Relaxed crystal structures

Na2La2PtO6 (C2), relaxed in r2SCAN:
{"group": "C2", "cell": {"a": 9.47, "b": 9.377, "c": 6.69, "beta": 91.67}, "sites": [["Na", "2a", 0, 0, 0], ["Na", "2b", 0, 0.4886, 0.5], ["Na", "4c", 0.1751, 0.1706, 0.6457], ["La", "2a", 0, 0.6337, 0], ["La", "2b", 0, 0.8647, 0.5], ["La", "4c", 0.1763, 0.3067, 0.1513], ["Pt", "4c", 0.2462, 0.489, 0.7456], ["O", "4c", 0.0618, 0.3865, 0.8119], ["O", "4c", 0.0731, 0.0939, 0.3088], ["O", "4c", 0.1238, 0.6665, 0.6827], ["O", "4c", 0.1315, 0.8202, 0.1726], ["O", "4c", 0.2391, 0.425, 0.453], ["O", "4c", 0.2446, 0.056, 0.9672]]}
